Relaxed point defects in K2SrNb6Cl18 (R-3)

Each is one defect in a periodic cell, named by the atoms that it adds and removes. Nearby atoms may have rearranged, and its site needn't be the most stable one. Unless it was free, the lattice is the bulk crystal's, which may come from another functional.

One Sr vacancy (Cl54K6Nb18Sr2, charge -2), loosely relaxed in r2SCAN:
80
Lattice="-4.6981 2.7124 8.7086 -9.3962 5.4249 -8.7086 -14.0943 -8.1373 0" pbc="T T T"
K -18.85 -0.06 -7.342
Cl -15.331 1.125 -7.212
Cl -12.157 2.47 -7.174
Nb -13.477 1.149 -5.551
Nb -15.811 2.905 -5.545
Nb -13.109 4.086 -5.529
Cl -21.557 -3.348 -4.358
Cl -18.381 -1.996 -4.439
Cl -23.848 -0.695 -4.429
Cl -14.565 -0.748 -4.381
Cl -11.381 0.605 -4.358
Cl -20.67 0.672 -4.361
Cl -17.319 1.327 -4.386
Cl -7.872 1.349 -4.268
Cl -10.959 4.036 -4.308
Nb -17.067 -5.602 -3.169
Nb -19.444 -3.851 -3.193
Nb -15.162 1.326 -3.175
Nb -12.475 2.475 -3.15
Nb -5.691 1.388 -3.124
Nb -14.831 4.257 -3.121
Cl -25.663 -0.37 -1.757
Cl -14.989 -5.75 -1.745
Cl -20.326 -1.857 -1.682
Cl -16.427 -0.444 -1.667
Cl -15.714 6.114 -1.657
Cl -17.586 -3.788 -1.555
Cl -10.893 -1.883 -1.633
Cl -6.959 -0.345 -1.562
Cl -10.315 2.237 -1.619
Cl -19.63 2.289 -1.63
Cl -13.377 0.824 -1.517
Cl -22.67 0.893 -1.54
Cl -3.882 0.932 -1.493
Cl -16.121 2.881 -1.505
Cl -6.638 3.008 -1.49
Cl -12.955 4.246 -1.483
K -9.496 5.463 -1.468
K -14.068 -2.797 -1.435
Sr -18.798 -0.008 -0.024
Sr -9.39 0.006 0.014
K -14.117 2.795 1.426
K -18.693 -5.466 1.459
Cl -15.229 -4.247 1.475
Cl -21.55 -3.011 1.48
Cl -12.066 -2.881 1.496
Cl -24.306 -0.935 1.484
Cl -5.516 -0.893 1.531
Cl -14.809 -0.825 1.509
Cl -10.602 3.785 1.545
Cl -12.472 -6.114 1.648
Cl -8.556 -2.289 1.62
Cl -17.873 -2.238 1.61
Cl -21.23 0.343 1.551
Cl -17.294 1.882 1.625
Cl -11.759 0.443 1.658
Cl -2.523 0.369 1.749
Cl -7.864 1.854 1.673
Cl -13.199 5.749 1.735
Nb -13.354 -4.258 3.112
Nb -15.712 -2.476 3.141
Nb -22.497 -1.39 3.114
Nb -13.023 -1.326 3.166
Nb -8.743 3.85 3.183
Nb -11.122 5.6 3.159
Cl -17.227 -4.037 4.3
Cl -20.315 -1.352 4.259
Cl -16.805 -0.607 4.35
Cl -6.63 3.345 4.349
Cl -10.866 -1.327 4.376
Cl -7.516 -0.672 4.352
Cl -13.621 0.747 4.373
Cl -4.336 0.695 4.421
Cl -9.807 1.994 4.429
Nb -15.077 -4.087 5.521
Nb -12.376 -2.904 5.534
Nb -14.709 -1.15 5.543
Cl -16.03 -2.472 7.165
Cl -12.855 -1.126 7.203
K -9.335 0.06 7.33

One Nb vacancy (Cl54K6Nb17Sr3, charge +1), loosely relaxed in r2SCAN:
80
Lattice="-4.6981 2.7124 8.7086 -9.3962 5.4249 -8.7086 -14.0943 -8.1373 0" pbc="T T T"
Sr -9.364 5.402 -8.671
Cl -15.323 1.154 -7.195
Cl -12.124 2.44 -7.209
Cl -21.968 -0.822 -7.058
K -18.805 0.027 -7.145
Nb -13.45 1.13 -5.572
Nb -15.777 2.955 -5.556
Nb -13.035 4.063 -5.565
Cl -21.426 -3.349 -4.414
Cl -18.476 -2.109 -4.374
Cl -23.978 -0.689 -4.357
Cl -14.58 -0.702 -4.378
Cl -11.361 0.583 -4.382
Cl -17.289 1.424 -4.353
Cl -10.874 3.986 -4.387
Cl -20.786 0.594 -4.326
Cl -7.774 1.521 -4.275
Nb -15.133 1.365 -3.163
Nb -12.389 2.467 -3.172
Nb -14.711 4.292 -3.159
Nb -17.118 -5.745 -2.955
Nb -5.675 1.274 -2.956
Cl -25.821 -0.359 -1.665
Cl -16.392 -0.359 -1.662
Cl -10.262 2.222 -1.665
K -9.2 5.297 -1.655
Cl -14.952 -5.967 -1.616
Cl -10.903 -1.859 -1.634
Cl -6.924 -0.507 -1.6
Cl -19.675 2.276 -1.643
Cl -15.561 6.25 -1.642
Cl -17.642 -3.962 -1.533
Cl -3.845 0.628 -1.49
Cl -22.77 0.915 -1.518
Cl -13.335 0.866 -1.534
Cl -6.554 2.907 -1.535
Cl -16.037 2.989 -1.515
Cl -12.841 4.266 -1.538
K -14.225 -2.728 -1.435
Cl -20.534 -1.708 -1.401
Sr -18.825 -0.043 -0.061
Sr -9.357 0.027 0.004
K -18.821 -5.313 1.221
Cl -24.243 -0.921 1.302
K -14.15 2.628 1.417
Cl -15.317 -4.269 1.526
Cl -12.132 -2.979 1.521
Cl -14.84 -0.859 1.514
Cl -5.437 -0.863 1.52
Cl -21.514 -2.942 1.605
Cl -21.241 0.431 1.62
Cl -11.766 0.372 1.636
Cl -2.375 0.374 1.641
Cl -17.306 1.889 1.623
Cl -10.621 3.846 1.582
Cl -13.21 5.805 1.565
Cl -17.919 -2.228 1.669
Cl -8.518 -2.229 1.651
Cl -7.89 1.934 1.681
Nb -22.553 -1.2 3.033
Nb -11.125 5.795 3.032
Nb -13.451 -4.287 3.157
Nb -15.797 -2.459 3.152
Nb -13.043 -1.351 3.151
Nb -8.763 3.894 3.196
Cl -9.891 2.031 4.335
Cl -17.298 -3.994 4.351
Cl -20.495 -1.373 4.435
Cl -10.899 -1.4 4.358
Cl -16.825 -0.572 4.357
Cl -7.401 -0.575 4.357
Cl -13.613 0.725 4.353
Cl -4.2 0.703 4.351
Cl -6.668 3.374 4.357
Nb -15.158 -4.049 5.565
Nb -12.407 -2.933 5.568
Nb -14.746 -1.103 5.563
Cl -16.076 -2.414 7.186
Cl -12.887 -1.131 7.194
K -9.323 -0.131 7.313

One Nb vacancy (Cl54K6Nb17Sr3, charge -1, atomic moments summing to 3.3 μB), relaxed in r2SCAN:
80
Lattice="-4.6981 2.7124 8.7086 -9.3962 5.4249 -8.7086 -14.0943 -8.1373 0" pbc="T T T"
Sr -9.359 5.403 -8.654
Cl -15.336 1.161 -7.189
Cl -12.14 2.437 -7.212
Cl -21.995 -0.82 -7.03
K -18.817 -0.166 -6.982
Nb -13.467 1.146 -5.555
Nb -13.043 4.058 -5.558
Nb -15.77 2.967 -5.542
Cl -21.472 -3.405 -4.397
Cl -14.594 -0.696 -4.354
Cl -11.378 0.573 -4.372
Cl -7.902 1.336 -4.393
Cl -10.871 3.988 -4.386
Cl -18.43 -2.164 -4.318
Cl -23.984 -0.677 -4.316
Cl -20.788 0.596 -4.299
Cl -17.302 1.447 -4.335
Nb -15.133 1.393 -3.157
Nb -12.403 2.475 -3.176
Nb -14.7 4.298 -3.16
Nb -17.073 -5.682 -3.114
Nb -5.77 1.33 -3.135
Cl -14.935 -5.984 -1.661
Cl -6.995 -0.443 -1.671
Cl -10.263 2.208 -1.674
Cl -17.561 -3.918 -1.583
Cl -10.904 -1.842 -1.649
Cl -25.81 -0.318 -1.621
Cl -16.411 -0.313 -1.636
Cl -19.675 2.318 -1.623
Cl -6.608 2.962 -1.633
K -9.084 5.227 -1.631
Cl -15.554 6.265 -1.633
Cl -3.943 0.795 -1.523
Cl -22.776 0.948 -1.479
Cl -13.341 0.874 -1.522
Cl -16.034 3.015 -1.501
Cl -12.828 4.278 -1.532
K -14.417 -2.8 -1.424
Cl -20.493 -1.651 -1.406
Sr -18.84 0.005 -0.028
Sr -9.361 0.007 -0.008
K -18.896 -5.213 1.047
K -14.1 2.63 1.438
Cl -15.321 -4.268 1.533
Cl -21.522 -2.983 1.547
Cl -12.128 -2.992 1.531
Cl -24.219 -0.935 1.461
Cl -14.826 -0.856 1.506
Cl -5.44 -0.857 1.514
Cl -10.597 3.833 1.515
Cl -17.888 -2.203 1.647
Cl -11.755 0.354 1.633
Cl -2.378 0.36 1.63
Cl -17.304 1.902 1.638
Cl -7.878 1.892 1.64
Cl -13.223 5.777 1.576
Cl -8.518 -2.228 1.661
Cl -21.173 0.382 1.719
Nb -11.141 5.659 3.13
Nb -13.465 -4.264 3.192
Nb -15.773 -2.449 3.172
Nb -13.047 -1.367 3.167
Nb -22.448 -1.324 3.171
Nb -8.758 3.859 3.176
Cl -20.268 -1.453 4.345
Cl -16.814 -0.542 4.347
Cl -13.608 0.736 4.337
Cl -9.859 1.978 4.342
Cl -6.67 3.283 4.349
Cl -17.302 -3.969 4.364
Cl -10.887 -1.401 4.362
Cl -7.4 -0.556 4.367
Cl -4.187 0.714 4.351
Nb -15.152 -4.007 5.577
Nb -12.426 -2.913 5.574
Nb -14.736 -1.1 5.554
Cl -16.078 -2.377 7.201
Cl -12.884 -1.102 7.202
K -9.363 0.002 7.252

One Nb vacancy (Cl54K6Nb17Sr3, charge -3), loosely relaxed in r2SCAN:
80
Lattice="-4.6981 2.7124 8.7086 -9.3962 5.4249 -8.7086 -14.0943 -8.1373 0" pbc="T T T"
Sr -23.439 -2.681 -8.68
Cl -15.226 1.312 -7.235
Cl -12.073 2.524 -7.201
Cl -22.005 -0.838 -7.007
K -18.847 -0.434 -6.983
Nb -13.414 1.221 -5.568
Nb -15.709 3.041 -5.554
Nb -12.978 4.126 -5.536
Cl -14.557 -0.623 -4.39
Cl -11.344 0.623 -4.371
Cl -7.974 1.238 -4.351
Cl -17.238 1.533 -4.364
Nb -18.642 -4.158 -4.319
Cl -18.29 -1.684 -4.259
Cl -23.964 -0.683 -4.307
Cl -20.794 0.62 -4.33
Cl -10.813 4.049 -4.34
Cl -21.169 -3.492 -4.169
Nb -5.78 1.229 -3.152
Nb -15.092 1.455 -3.176
Nb -12.368 2.525 -3.173
Nb -14.651 4.348 -3.16
Nb -17.118 -5.908 -3.096
K -14.75 -2.823 -1.874
Cl -17.884 -3.951 -1.769
Cl -10.929 -1.855 -1.691
Cl -10.275 2.212 -1.673
Cl -19.63 2.379 -1.728
Cl -14.922 -5.892 -1.573
Cl -7.043 -0.636 -1.631
Cl -25.743 -0.313 -1.568
Cl -16.37 -0.187 -1.612
Cl -13.314 0.917 -1.536
Cl -22.751 0.969 -1.512
Cl -6.793 2.713 -1.512
Cl -15.993 3.072 -1.509
Cl -12.794 4.318 -1.51
Cl -20.487 -1.624 -1.398
Cl -4.016 0.693 -1.438
K -9.011 5.157 -1.168
Sr -9.351 -0.023 -0.06
Sr -18.867 0.065 -0.023
K -19.122 -5.107 1.033
K -14.022 2.745 1.442
Cl -15.333 -4.278 1.524
Cl -12.149 -3.007 1.504
Cl -14.857 -0.878 1.48
Cl -5.365 -0.767 1.539
Cl -20.943 0.872 1.53
Cl -10.646 3.69 1.477
Cl -21.541 -3.207 1.568
Cl -17.879 -2.21 1.621
Cl -11.794 0.321 1.572
Cl -17.214 1.997 1.613
Cl -13.292 5.897 1.578
Cl -8.465 -2.199 1.661
Cl -2.319 0.431 1.674
Cl -7.912 1.656 1.702
Cl -23.942 -1.023 1.852
Nb -13.078 -1.379 3.127
Nb -11.165 5.451 3.134
Nb -13.477 -4.269 3.177
Nb -15.791 -2.469 3.153
Nb -8.782 3.715 3.183
Cl -20.719 -1.481 4.22
Cl -10.907 -1.395 4.294
Cl -16.854 -0.566 4.33
Cl -13.647 0.727 4.286
Cl -17.312 -3.984 4.374
Cl -7.355 -0.512 4.38
Cl -4.114 0.773 4.391
Cl -9.907 1.862 4.367
Cl -6.663 3.14 4.351
Nb -12.425 -2.901 5.535
Nb -14.75 -1.112 5.521
Nb -15.139 -4.01 5.564
Cl -6.132 0.873 7.082
Cl -16.072 -2.384 7.185
Cl -12.907 -1.118 7.174
K -9.341 0.027 7.249

One Nb vacancy (Cl54K6Nb17Sr3, charge -5), loosely relaxed in r2SCAN:
80
Lattice="-4.6981 2.7124 8.7086 -9.3962 5.4249 -8.7086 -14.0943 -8.1373 0" pbc="T T T"
Sr -23.449 -2.677 -8.686
Cl -15.207 1.344 -7.311
Cl -12.054 2.521 -7.232
Cl -22.007 -0.852 -7.004
K -18.848 -0.444 -6.967
Nb -13.426 1.235 -5.595
Nb -15.685 3.039 -5.579
Nb -12.974 4.111 -5.547
Cl -14.559 -0.599 -4.376
Cl -11.373 0.616 -4.362
Cl -8.001 1.221 -4.379
Cl -17.216 1.543 -4.373
Nb -18.64 -4.147 -4.307
Cl -23.972 -0.676 -4.305
Cl -20.803 0.62 -4.332
Cl -10.812 4.026 -4.336
Cl -21.168 -3.481 -4.163
Cl -18.277 -1.65 -4.238
Nb -5.772 1.252 -3.179
Nb -12.385 2.52 -3.153
Nb -17.155 -5.931 -3.112
Nb -15.085 1.48 -3.145
Nb -14.642 4.338 -3.14
K -14.827 -2.825 -1.895
Cl -17.89 -3.953 -1.751
Cl -10.925 -1.852 -1.691
Cl -10.279 2.192 -1.666
Cl -19.624 2.378 -1.73
Cl -14.924 -5.901 -1.579
Cl -7.064 -0.642 -1.644
Cl -25.759 -0.309 -1.566
Cl -16.388 -0.175 -1.592
Cl -13.321 0.921 -1.484
Cl -22.764 0.97 -1.489
Cl -6.812 2.715 -1.496
Cl -15.991 3.09 -1.461
Cl -12.779 4.324 -1.478
Cl -20.504 -1.581 -1.412
Cl -4.027 0.675 -1.409
K -8.98 5.094 -1.152
Sr -9.337 -0.018 -0.063
Sr -18.865 0.073 -0.019
K -19.149 -5.168 1.051
Cl -14.851 -0.886 1.446
Cl -10.655 3.693 1.446
Cl -15.334 -4.283 1.499
Cl -12.139 -3.025 1.482
Cl -5.348 -0.755 1.503
Cl -20.934 0.88 1.541
K -13.963 2.789 1.459
Cl -21.521 -3.212 1.56
Cl -17.882 -2.216 1.598
Cl -11.783 0.301 1.565
Cl -17.209 1.982 1.61
Cl -13.275 5.93 1.578
Cl -8.475 -2.196 1.651
Cl -2.298 0.437 1.679
Cl -7.929 1.645 1.71
Cl -23.93 -1 1.861
Nb -15.783 -2.469 3.135
Nb -13.08 -1.391 3.107
Nb -13.484 -4.263 3.17
Nb -8.798 3.741 3.209
Nb -11.138 5.438 3.15
Cl -20.72 -1.478 4.225
Cl -10.917 -1.405 4.295
Cl -16.851 -0.571 4.322
Cl -13.651 0.708 4.276
Cl -17.31 -3.978 4.365
Cl -7.342 -0.529 4.388
Cl -4.106 0.758 4.39
Cl -9.915 1.835 4.372
Cl -6.648 3.114 4.353
Nb -12.437 -2.902 5.544
Nb -14.749 -1.125 5.528
Nb -15.145 -4 5.573
Cl -6.116 0.883 7.086
Cl -16.086 -2.38 7.208
Cl -12.909 -1.126 7.197
K -9.312 0.09 7.208

One Nb vacancy (Cl54K6Nb17Sr3, charge -2, atomic moments summing to 2.6 μB), relaxed in r2SCAN:
80
Lattice="-4.6981 2.7124 8.7086 -9.3962 5.4249 -8.7086 -14.0943 -8.1373 0" pbc="T T T"
Sr -23.456 -2.73 -8.65
Cl -15.327 1.163 -7.187
Cl -12.14 2.441 -7.205
K -18.821 -0.29 -6.916
Nb -13.04 4.059 -5.551
Nb -13.464 1.148 -5.549
Nb -15.768 2.966 -5.54
Cl -21.487 -3.403 -4.4
Cl -11.379 0.575 -4.363
Cl -7.895 1.318 -4.415
Cl -10.874 3.987 -4.374
Cl -18.423 -2.147 -4.331
Cl -23.984 -0.664 -4.312
Cl -14.595 -0.693 -4.348
Cl -20.792 0.606 -4.298
Cl -17.302 1.45 -4.334
Nb -17.142 -5.699 -3.163
Nb -15.137 1.395 -3.152
Nb -5.733 1.362 -3.19
Nb -12.408 2.475 -3.169
Nb -14.702 4.298 -3.156
Cl -10.896 -1.832 -1.655
Cl -7.005 -0.454 -1.662
Cl -10.285 2.191 -1.669
Cl -14.962 -5.994 -1.621
Cl -17.577 -3.918 -1.574
Cl -25.817 -0.296 -1.627
Cl -16.425 -0.289 -1.627
Cl -19.668 2.348 -1.627
Cl -6.654 2.932 -1.606
K -8.971 5.128 -1.618
Cl -15.556 6.258 -1.629
K -14.57 -2.857 -1.463
Cl -3.955 0.779 -1.533
Cl -13.349 0.875 -1.516
Cl -22.78 0.968 -1.478
Cl -16.035 3.019 -1.498
Cl -12.833 4.279 -1.526
Cl -20.497 -1.564 -1.432
Sr -18.86 0.034 0.004
Sr -9.328 0.003 -0.023
K -18.947 -5.178 0.972
Cl -15.325 -4.261 1.539
Cl -21.51 -3.002 1.531
Cl -12.129 -2.989 1.528
Cl -24.202 -0.955 1.453
Cl -5.435 -0.862 1.517
Cl -14.821 -0.847 1.504
K -13.991 2.709 1.487
Cl -10.602 3.823 1.492
Cl -17.878 -2.185 1.645
Cl -11.746 0.343 1.619
Cl -2.383 0.364 1.643
Cl -7.857 1.837 1.639
Cl -17.276 1.916 1.649
Cl -13.231 5.807 1.578
Cl -12.604 -6.231 1.677
Cl -8.515 -2.239 1.666
Cl -21.151 0.389 1.747
Nb -13.466 -4.256 3.191
Nb -15.771 -2.438 3.17
Nb -22.477 -1.394 3.209
Nb -13.044 -1.362 3.161
Nb -8.746 3.818 3.153
Nb -11.072 5.641 3.165
Cl -20.269 -1.486 4.348
Cl -16.809 -0.528 4.344
Cl -13.599 0.743 4.33
Cl -9.863 1.952 4.343
Cl -17.304 -3.952 4.365
Cl -10.883 -1.4 4.353
Cl -7.398 -0.557 4.367
Cl -4.187 0.714 4.36
Cl -6.661 3.261 4.351
Nb -15.154 -3.994 5.577
Nb -12.425 -2.903 5.572
Nb -14.732 -1.088 5.551
Cl -16.079 -2.36 7.195
Cl -12.881 -1.092 7.197
K -9.373 0.086 7.201

One Nb vacancy (Cl54K6Nb17Sr3, charge -4, atomic moments summing to 0.8 μB), loosely relaxed in r2SCAN:
80
Lattice="-4.6981 2.7124 8.7086 -9.3962 5.4249 -8.7086 -14.0943 -8.1373 0" pbc="T T T"
Sr -23.45 -2.679 -8.688
Cl -15.22 1.327 -7.249
Cl -12.069 2.523 -7.206
Cl -22.017 -0.844 -7.005
K -18.867 -0.488 -6.958
Nb -13.417 1.223 -5.573
Nb -15.706 3.048 -5.556
Nb -12.971 4.125 -5.537
Cl -14.562 -0.619 -4.388
Cl -11.354 0.617 -4.372
Cl -8 1.22 -4.369
Cl -17.239 1.541 -4.366
Nb -18.643 -4.142 -4.308
Cl -23.967 -0.684 -4.301
Cl -20.795 0.611 -4.329
Cl -10.807 4.039 -4.342
Cl -21.17 -3.482 -4.161
Cl -18.266 -1.644 -4.232
Nb -5.77 1.244 -3.176
Nb -15.093 1.461 -3.175
Nb -12.37 2.525 -3.175
Nb -14.651 4.351 -3.159
Nb -17.156 -5.928 -3.111
K -14.866 -2.838 -1.904
Cl -17.902 -3.953 -1.754
Cl -10.906 -1.852 -1.694
Cl -10.286 2.204 -1.682
Cl -19.624 2.381 -1.727
Cl -14.925 -5.898 -1.57
Cl -7.055 -0.655 -1.635
Cl -25.752 -0.3 -1.57
Cl -16.378 -0.167 -1.596
Cl -15.516 6.291 -1.623
Cl -13.317 0.917 -1.533
Cl -22.756 0.972 -1.506
Cl -6.822 2.703 -1.495
Cl -15.99 3.078 -1.503
Cl -12.789 4.319 -1.51
Cl -20.505 -1.568 -1.42
Cl -4.022 0.67 -1.41
K -8.958 5.09 -1.147
Sr -9.321 0.003 -0.067
Sr -18.869 0.062 -0.016
K -19.164 -5.135 1.033
Cl -15.334 -4.282 1.524
Cl -12.147 -3.022 1.501
Cl -14.853 -0.883 1.476
Cl -5.359 -0.759 1.539
Cl -20.934 0.897 1.525
K -13.954 2.79 1.466
Cl -10.656 3.685 1.45
Cl -21.526 -3.202 1.56
Cl -17.874 -2.212 1.613
Cl -11.79 0.29 1.558
Cl -17.208 1.995 1.61
Cl -13.286 5.921 1.572
Cl -8.465 -2.192 1.658
Cl -2.306 0.432 1.686
Cl -7.915 1.649 1.713
Cl -23.934 -1.005 1.862
Nb -13.071 -1.386 3.122
Nb -13.478 -4.273 3.18
Nb -15.788 -2.47 3.152
Nb -8.797 3.739 3.207
Nb -11.14 5.436 3.153
Cl -20.726 -1.478 4.219
Cl -10.904 -1.408 4.291
Cl -16.848 -0.563 4.326
Cl -13.635 0.718 4.28
Cl -17.311 -3.979 4.373
Cl -7.349 -0.508 4.38
Cl -4.106 0.771 4.393
Cl -9.913 1.829 4.369
Cl -6.645 3.119 4.353
Nb -12.422 -2.906 5.535
Nb -14.742 -1.113 5.517
Nb -15.14 -4.007 5.565
Cl -16.073 -2.377 7.184
Cl -12.902 -1.126 7.173
K -9.322 0.091 7.209

One Cl vacancy (Cl53K6Nb18Sr3, charge +1), relaxed in r2SCAN:
80
Lattice="-4.6981 2.7124 8.7086 -9.3962 5.4249 -8.7086 -14.0943 -8.1373 0" pbc="T T T"
K -18.793 0.071 -7.284
Cl -15.33 1.17 -7.194
Cl -12.128 2.434 -7.213
Nb -13.467 1.161 -5.551
Nb -15.767 2.99 -5.56
Nb -13.031 4.064 -5.57
Cl -18.323 -2.025 -4.365
Cl -24.034 -0.706 -4.368
Cl -20.818 0.546 -4.369
Cl -11.384 0.588 -4.354
Cl -17.306 1.481 -4.354
Cl -10.867 4.012 -4.38
Cl -21.524 -3.345 -4.341
Cl -14.603 -0.674 -4.342
Cl -7.884 1.366 -4.283
Nb -17.191 -5.655 -3.25
Nb -19.428 -3.865 -3.154
Nb -15.146 1.433 -3.165
Nb -12.403 2.503 -3.175
Nb -14.7 4.334 -3.178
Nb -5.723 1.336 -3.131
Cl -10.849 -1.857 -1.663
Cl -19.705 2.216 -1.657
Cl -10.262 2.265 -1.658
Cl -20.274 -1.924 -1.641
Cl -6.934 -0.382 -1.599
Cl -25.873 -0.323 -1.645
Cl -16.431 -0.287 -1.64
Cl -17.478 -3.9 -1.54
Cl -22.793 0.858 -1.528
Cl -13.358 0.929 -1.498
Cl -3.843 0.89 -1.517
Cl -6.614 2.964 -1.484
Cl -16.046 3.064 -1.52
Cl -12.84 4.314 -1.531
K -9.422 5.441 -1.505
K -13.941 -2.258 -1.399
Sr -18.817 0.008 0.004
Sr -9.37 0.024 -0.013
Sr -13.989 7.89 0.195
K -14.169 2.554 1.445
K -18.784 -5.424 1.496
Cl -15.349 -4.269 1.476
Cl -21.551 -3.007 1.496
Cl -12.148 -3.017 1.494
Cl -24.299 -0.924 1.517
Cl -14.847 -0.856 1.501
Cl -5.415 -0.845 1.496
Cl -10.629 3.805 1.538
Cl -12.648 -6.265 1.6
Cl -17.927 -2.238 1.625
Cl -8.506 -2.206 1.633
Cl -21.234 0.34 1.623
Cl -11.773 0.321 1.616
Cl -2.338 0.365 1.594
Cl -17.326 1.892 1.646
Cl -7.866 1.88 1.659
Cl -13.252 5.69 1.743
Nb -13.5 -4.294 3.144
Nb -15.795 -2.464 3.143
Nb -22.472 -1.386 3.131
Nb -13.053 -1.394 3.144
Nb -8.761 3.816 3.146
Nb -11.081 5.595 3.194
Cl -10.896 -1.461 4.335
Cl -16.818 -0.558 4.336
Cl -7.391 -0.527 4.341
Cl -13.588 0.697 4.339
Cl -4.169 0.74 4.321
Cl -17.345 -3.972 4.35
Cl -20.281 -1.451 4.36
Cl -9.852 1.975 4.372
Cl -6.641 3.313 4.377
Nb -15.172 -4.034 5.534
Nb -12.437 -2.969 5.534
Nb -14.735 -1.136 5.53
Cl -6.151 0.905 7.045
Cl -16.11 -2.406 7.17
Cl -12.88 -1.164 7.179
K -9.372 -0.082 7.277

One Cl vacancy (Cl53K6Nb18Sr3, charge -1), loosely relaxed in r2SCAN:
80
Lattice="-4.6981 2.7124 8.7086 -9.3962 5.4249 -8.7086 -14.0943 -8.1373 0" pbc="T T T"
K -19.077 0.12 -7.355
Cl -15.31 1.149 -7.196
Cl -12.114 2.423 -7.208
Cl -22.218 -0.981 -6.816
Nb -13.451 1.142 -5.553
Nb -15.757 2.954 -5.557
Nb -13.028 4.046 -5.567
Cl -18.315 -2.005 -4.354
Cl -14.571 -0.7 -4.353
Cl -11.361 0.589 -4.36
Cl -17.289 1.435 -4.359
Cl -7.907 1.42 -4.357
Cl -10.872 4.023 -4.361
Cl -21.523 -3.305 -4.337
Cl -20.809 0.55 -4.33
Nb -17.116 -5.666 -3.166
Nb -19.425 -3.856 -3.159
Nb -15.131 1.385 -3.164
Nb -5.745 1.375 -3.164
Nb -12.402 2.484 -3.17
Nb -14.711 4.291 -3.176
Cl -25.736 -0.478 -1.834
Cl -10.866 -1.786 -1.696
Cl -10.262 2.262 -1.65
Cl -14.992 -5.916 -1.644
Cl -20.286 -1.898 -1.635
Cl -16.403 -0.34 -1.647
Cl -7.015 -0.347 -1.641
Cl -19.66 2.24 -1.623
Cl -17.564 -3.867 -1.518
K -23.449 -2.662 -1.488
Cl -22.779 0.86 -1.515
Cl -13.342 0.886 -1.519
Cl -3.958 0.862 -1.52
Cl -16.045 3.008 -1.52
Cl -6.658 2.987 -1.509
Cl -12.861 4.28 -1.519
K -13.889 -2.811 -1.277
Sr -28.1 -0.014 -0.073
Sr -18.798 0.008 -0.003
Sr -9.416 -0.001 0.013
Cl -12.072 -2.946 1.449
K -18.659 -5.378 1.502
Cl -15.342 -4.286 1.533
Cl -21.531 -2.988 1.508
Cl -24.245 -0.864 1.51
Cl -14.831 -0.856 1.496
Cl -5.419 -0.871 1.497
K -14.091 2.617 1.491
Cl -10.621 3.868 1.506
Cl -17.937 -2.223 1.623
Cl -8.483 -2.225 1.64
Cl -2.34 0.323 1.607
Cl -21.191 0.361 1.644
Cl -11.767 0.403 1.638
Cl -17.288 1.887 1.639
Cl -7.884 1.895 1.636
Cl -13.213 5.882 1.631
Nb -15.774 -2.441 3.168
Nb -22.448 -1.372 3.157
Nb -13.049 -1.415 3.152
Nb -8.766 3.853 3.154
Nb -11.078 5.662 3.159
Nb -13.566 -4.313 3.289
Cl -17.307 -4.016 4.34
Cl -7.401 -0.569 4.34
Cl -13.604 0.687 4.343
Cl -4.203 0.712 4.321
Cl -9.887 2.002 4.346
Cl -6.679 3.29 4.347
Cl -20.291 -1.425 4.351
Cl -10.874 -1.429 4.351
Cl -16.835 -0.558 4.365
Nb -15.087 -4.057 5.442
Nb -12.434 -2.929 5.551
Nb -14.749 -1.151 5.567
Cl -6.189 0.835 7.048
Cl -12.868 -1.132 7.211
K -9.468 -0.047 7.217
Cl -16.129 -2.311 7.32

One interstitial K atom (Cl54K7Nb18Sr3, charge +1), relaxed in r2SCAN:
82
Lattice="-4.6981 2.7124 8.7086 -9.3962 5.4249 -8.7086 -14.0943 -8.1373 0" pbc="T T T"
K -18.86 -0.064 -7.272
Cl -15.231 1.124 -7.188
Cl -12.06 2.435 -7.195
Cl -22.014 -0.891 -7.031
Nb -13.378 1.125 -5.543
Nb -15.674 2.914 -5.54
Nb -12.983 4.044 -5.537
Cl -18.28 -1.89 -4.371
Cl -14.507 -0.718 -4.357
Cl -11.281 0.577 -4.357
Cl -17.243 1.427 -4.358
Cl -10.823 3.995 -4.367
Cl -21.491 -3.199 -4.336
Cl -24.053 -0.799 -4.348
Cl -20.852 0.512 -4.305
Cl -7.864 1.506 -4.307
Nb -17.07 -5.556 -3.178
Nb -19.388 -3.727 -3.159
Nb -15.071 1.355 -3.157
Nb -12.336 2.466 -3.164
Nb -5.692 1.537 -3.128
Nb -14.618 4.249 -3.114
Cl -14.945 -5.842 -1.679
Cl -11.08 -1.996 -1.706
Cl -25.889 -0.448 -1.657
Cl -10.191 2.322 -1.663
Cl -20.262 -1.785 -1.647
Cl -16.368 -0.343 -1.646
Cl -6.873 -0.307 -1.619
Cl -19.789 2.203 -1.594
Cl -15.544 6.206 -1.615
Cl -17.509 -3.749 -1.537
Cl -22.879 0.784 -1.476
Cl -13.273 0.847 -1.534
Cl -3.895 0.998 -1.502
Cl -15.975 2.954 -1.485
Cl -6.614 3.126 -1.489
Cl -12.777 4.247 -1.482
K -14.206 -2.729 -1.436
K -23.436 -2.625 -1.429
Sr -9.42 -0.095 -0.502
Sr -14.122 -8.117 -0.013
Sr -18.751 0.019 0.028
K -18.761 -5.436 1.415
Cl -11.932 0.222 1.446
Cl -7.913 2.052 1.448
K -14.081 2.778 1.43
Cl -15.367 -4.38 1.501
Cl -21.527 -2.871 1.486
Cl -8.379 -2.311 1.452
Cl -14.917 -0.986 1.49
Cl -5.397 -0.855 1.549
Cl -24.237 -0.783 1.511
Cl -10.639 3.932 1.544
Cl -12.161 -3.088 1.552
Cl -17.973 -2.321 1.605
Cl -21.166 0.449 1.623
Cl -2.376 0.358 1.646
Cl -17.206 1.884 1.648
Cl -13.202 5.955 1.669
K -9.422 0.008 2.761
Nb -15.863 -2.582 3.133
Nb -22.429 -1.265 3.145
Nb -8.743 3.99 3.141
Nb -13.531 -4.381 3.176
Nb -13.162 -1.488 3.154
Nb -11.066 5.763 3.175
Cl -17.39 -4.103 4.32
Cl -20.26 -1.322 4.321
Cl -16.904 -0.677 4.296
Cl -13.693 0.622 4.33
Cl -6.665 3.378 4.316
Cl -4.161 0.686 4.383
Cl -11.036 -1.511 4.469
Cl -7.315 -0.644 4.47
Cl -9.818 2.167 4.463
Nb -15.252 -4.145 5.545
Nb -14.847 -1.24 5.519
Nb -12.551 -3.057 5.593
Cl -16.181 -2.518 7.17
Cl -13.018 -1.22 7.2
K -9.324 -0.08 7.482
